Relaxed structures: R-3c Al2O3(01-12) on Fm-3m RbI(110)

3 cells of Al2O3(01-12) on 2 of RbI(110), with [01-1-1] along [1-10]; the film is strained by +2.7% and +1.1% in the plane and −1.1% along its normal. The learned potential PET-MAD placed the film on the substrate, for up to three pairs of terminations. DFT then relaxed up to 6 Å on each side of the interface, with the rest of the substrate held and the rest of the film rigid, and the same atoms of each slab alone.

The interface (60 Al, 14 I, 90 O and 14 Rb atoms), relaxed in r2SCAN+rVV10:
178
Lattice="5.1726 0 0 0 14.6303 0 0 0 48" pbc="T T F"
I 0.001 3.662 7.096
I 0.001 10.977 7.096
Rb 0.002 0 7.172
Rb 0.002 7.315 7.172
I 2.585 0.004 9.612
Rb 2.589 3.661 9.622
I 2.585 7.319 9.612
Rb 2.589 10.976 9.622
Rb 0 0 12.243
I 0 3.658 12.243
Rb 0 7.315 12.243
I 0 10.973 12.243
I 2.586 0 14.829
Rb 2.586 3.658 14.829
I 2.586 7.315 14.829
Rb 2.586 10.973 14.829
Rb 0 0 17.415
I 0 3.658 17.415
Rb 0 7.315 17.415
I 0 10.973 17.415
I 2.589 7.357 19.897
Rb 2.325 10.974 19.999
Rb 3.047 3.673 20.165
I 2.493 14.626 20.215
Rb 5.157 7.446 22.439
I 4.578 10.777 22.601
I 0.847 4.145 22.718
Rb 4.997 14.261 22.851
O 0.969 7.104 25.142
O 3.577 7.917 25.128
O 0.952 2.14 25.207
O 3.543 3.034 25.175
O 1.029 12.031 25.173
O 3.6 12.876 25.163
Al 1.825 3.712 25.418
Al 4.49 11.309 25.421
Al 4.453 6.411 25.608
Al 1.897 8.592 25.573
Al 4.439 1.578 25.66
Al 1.919 13.492 25.654
O 2.973 5.342 26.036
O 0.428 9.7 26.02
O 3.001 10.205 26.03
O 2.984 0.463 26.079
O 0.368 4.83 26.081
O 0.405 14.554 26.088
Al 1.55 1.439 26.837
Al 4.067 3.888 26.809
Al 1.539 6.262 26.805
Al 4.151 8.776 26.79
Al 1.542 11.15 26.796
Al 4.173 13.582 26.842
O 4.867 11.891 27.24
O 4.83 2.192 27.314
O 2.241 3.138 27.252
O 4.854 7.068 27.273
O 2.272 7.973 27.261
O 2.303 12.84 27.302
O 1.462 0.673 28.531
O 4.026 4.62 28.528
O 1.449 5.554 28.527
O 4.044 9.484 28.516
O 1.46 10.417 28.518
O 4.053 14.357 28.534
Al 4.79 1.423 28.945
Al 2.198 3.866 28.92
Al 4.795 6.3 28.927
Al 2.214 8.733 28.919
Al 4.798 11.166 28.912
Al 2.216 13.612 28.939
O 3.346 2.372 29.623
O 0.764 2.91 29.625
O 3.352 7.25 29.618
O 0.767 7.789 29.617
O 3.36 12.121 29.624
O 0.767 12.661 29.612
Al 1.909 1.417 30.288
Al 4.495 3.863 30.289
Al 1.909 6.294 30.288
Al 4.495 8.74 30.289
Al 1.909 11.171 30.288
Al 4.495 13.617 30.289
O 0.079 0.678 30.647
O 2.664 4.602 30.648
O 0.079 5.555 30.647
O 2.664 9.479 30.648
O 0.079 10.432 30.647
O 2.664 14.355 30.648
O 1.814 2.165 31.982
O 4.403 3.116 31.982
O 1.814 7.042 31.982
O 4.403 7.993 31.982
O 1.814 11.918 31.982
O 4.403 12.87 31.982
Al 5.16 1.424 32.341
Al 2.572 3.856 32.342
Al 5.16 6.301 32.341
Al 2.572 8.733 32.342
Al 5.16 11.178 32.341
Al 2.572 13.61 32.342
O 3.711 0.474 33.029
O 1.126 4.806 33.031
O 3.711 5.351 33.029
O 1.126 9.683 33.031
O 3.711 10.228 33.029
O 1.126 14.56 33.031
Al 2.265 1.425 33.721
Al 4.851 3.856 33.72
Al 2.265 6.302 33.721
Al 4.851 8.733 33.72
Al 2.265 11.178 33.721
Al 4.851 13.61 33.72
O 0.434 2.163 34.08
O 3.022 3.116 34.079
O 0.434 7.04 34.08
O 3.022 7.993 34.079
O 0.434 11.917 34.08
O 3.022 12.87 34.079
O 2.173 0.678 35.414
O 4.756 4.603 35.414
O 2.173 5.555 35.414
O 4.756 9.48 35.414
O 2.173 10.431 35.414
O 4.756 14.357 35.414
Al 0.342 1.418 35.774
Al 2.931 3.863 35.773
Al 0.342 6.294 35.774
Al 2.931 8.739 35.773
Al 0.342 11.171 35.774
Al 2.931 13.616 35.773
O 4.069 2.368 36.463
O 1.481 2.913 36.462
O 4.069 7.245 36.463
O 1.481 7.79 36.462
O 4.069 12.121 36.463
O 1.481 12.666 36.462
Al 2.623 1.42 37.148
Al 0.036 3.861 37.148
Al 2.623 6.296 37.148
Al 0.036 8.738 37.148
Al 2.623 11.173 37.148
Al 0.036 13.614 37.148
O 0.789 0.669 37.542
O 3.377 4.611 37.544
O 0.789 5.546 37.542
O 3.377 9.488 37.544
O 0.789 10.423 37.542
O 3.377 14.365 37.544
O 2.567 2.175 38.797
O 5.154 3.105 38.797
O 2.567 7.052 38.797
O 5.154 7.982 38.797
O 2.567 11.929 38.797
O 5.154 12.859 38.797
Al 0.698 1.401 39.263
Al 3.284 3.879 39.264
Al 0.698 6.278 39.263
Al 3.284 8.756 39.264
Al 0.698 11.155 39.263
Al 3.284 13.633 39.264
O 4.428 0.461 40.029
O 1.841 4.819 40.031
O 4.428 5.337 40.029
O 1.841 9.696 40.031
O 4.428 10.214 40.029
O 1.841 14.573 40.031
Al 2.954 1.572 40.501
Al 0.368 3.708 40.502
Al 2.954 6.449 40.501
Al 0.368 8.585 40.502
Al 2.954 11.326 40.501
Al 0.368 13.462 40.502
O 1.271 2.216 40.905
O 3.857 3.064 40.905
O 1.271 7.093 40.905
O 3.857 7.941 40.905
O 1.271 11.97 40.905
O 3.857 12.818 40.905

The strained slab of R-3c Al2O3(01-12) alone (60 Al and 90 O atoms), relaxed in r2SCAN+rVV10:
150
Lattice="5.1726 0 0 0 14.6303 0 0 0 28.8" pbc="T T F"
O 0.978 2.217 6.533
O 3.564 3.063 6.534
O 0.977 7.094 6.534
O 3.564 7.94 6.533
O 0.977 11.971 6.533
O 3.564 12.817 6.533
Al 4.466 1.571 6.934
Al 1.879 3.709 6.935
Al 4.465 6.447 6.934
Al 1.879 8.586 6.935
Al 4.465 11.324 6.935
Al 1.879 13.463 6.935
O 2.992 0.46 7.411
O 0.405 4.82 7.411
O 2.992 5.337 7.412
O 0.405 9.696 7.411
O 2.992 10.214 7.411
O 0.405 14.573 7.412
Al 1.546 1.402 8.171
Al 4.133 3.877 8.171
Al 1.546 6.279 8.171
Al 4.132 8.754 8.171
Al 1.546 11.156 8.171
Al 4.132 13.631 8.171
O 4.849 2.173 8.64
O 2.262 3.107 8.64
O 4.848 7.05 8.64
O 2.262 7.983 8.64
O 4.849 11.927 8.64
O 2.262 12.86 8.64
O 1.456 0.67 9.887
O 4.041 4.61 9.887
O 1.456 5.547 9.887
O 4.042 9.487 9.887
O 1.456 10.424 9.887
O 4.042 14.364 9.887
Al 4.794 1.42 10.291
Al 2.208 3.86 10.291
Al 4.794 6.297 10.291
Al 2.208 8.737 10.291
Al 4.794 11.174 10.291
Al 2.208 13.614 10.291
O 3.351 2.371 10.984
O 0.765 2.909 10.984
O 3.351 7.247 10.984
O 0.765 7.786 10.984
O 3.351 12.124 10.985
O 0.765 12.663 10.984
Al 1.908 1.417 11.65
Al 4.494 3.863 11.651
Al 1.908 6.294 11.65
Al 4.494 8.74 11.651
Al 1.908 11.171 11.65
Al 4.494 13.617 11.651
O 0.078 0.678 12.009
O 2.663 4.602 12.01
O 0.078 5.555 12.009
O 2.663 9.478 12.01
O 0.078 10.431 12.009
O 2.663 14.355 12.01
O 1.812 2.165 13.345
O 4.402 3.116 13.344
O 1.812 7.041 13.345
O 4.402 7.993 13.344
O 1.812 11.918 13.345
O 4.402 12.87 13.344
Al 5.159 1.424 13.703
Al 2.571 3.856 13.704
Al 5.159 6.301 13.703
Al 2.571 8.733 13.704
Al 5.159 11.178 13.703
Al 2.571 13.609 13.704
O 3.709 0.474 14.392
O 1.125 4.806 14.393
O 3.709 5.351 14.392
O 1.125 9.683 14.393
O 3.709 10.228 14.392
O 1.125 14.56 14.393
Al 2.264 1.425 15.084
Al 4.85 3.856 15.083
Al 2.264 6.301 15.084
Al 4.85 8.733 15.083
Al 2.264 11.178 15.084
Al 4.85 13.609 15.083
O 0.433 2.163 15.443
O 3.02 3.116 15.442
O 0.433 7.04 15.443
O 3.02 7.993 15.442
O 0.433 11.917 15.443
O 3.02 12.87 15.442
O 2.172 0.678 16.777
O 4.755 4.603 16.777
O 2.172 5.554 16.777
O 4.755 9.48 16.777
O 2.172 10.431 16.777
O 4.755 14.357 16.777
Al 0.341 1.417 17.137
Al 2.929 3.862 17.136
Al 0.341 6.294 17.137
Al 2.929 8.739 17.136
Al 0.341 11.171 17.137
Al 2.929 13.616 17.136
O 4.068 2.368 17.826
O 1.48 2.913 17.825
O 4.068 7.244 17.826
O 1.48 7.789 17.825
O 4.068 12.121 17.826
O 1.48 12.666 17.825
Al 2.621 1.419 18.511
Al 0.035 3.861 18.511
Al 2.621 6.296 18.511
Al 0.035 8.737 18.511
Al 2.621 11.173 18.511
Al 0.035 13.614 18.511
O 0.788 0.669 18.905
O 3.376 4.611 18.906
O 0.788 5.546 18.905
O 3.376 9.488 18.906
O 0.788 10.422 18.905
O 3.376 14.364 18.906
O 2.566 2.175 20.159
O 5.153 3.105 20.159
O 2.566 7.052 20.159
O 5.153 7.982 20.159
O 2.566 11.929 20.159
O 5.153 12.859 20.159
Al 0.697 1.401 20.625
Al 3.283 3.879 20.626
Al 0.697 6.278 20.625
Al 3.283 8.756 20.626
Al 0.697 11.155 20.625
Al 3.283 13.633 20.626
O 4.427 0.46 21.391
O 1.84 4.819 21.394
O 4.427 5.337 21.391
O 1.84 9.696 21.394
O 4.427 10.214 21.391
O 1.84 14.573 21.394
Al 2.953 1.572 21.864
Al 0.367 3.708 21.864
Al 2.953 6.449 21.864
Al 0.367 8.585 21.864
Al 2.953 11.326 21.864
Al 0.367 13.461 21.864
O 1.27 2.216 22.268
O 3.856 3.064 22.268
O 1.27 7.093 22.268
O 3.856 7.941 22.268
O 1.27 11.97 22.268
O 3.856 12.818 22.268
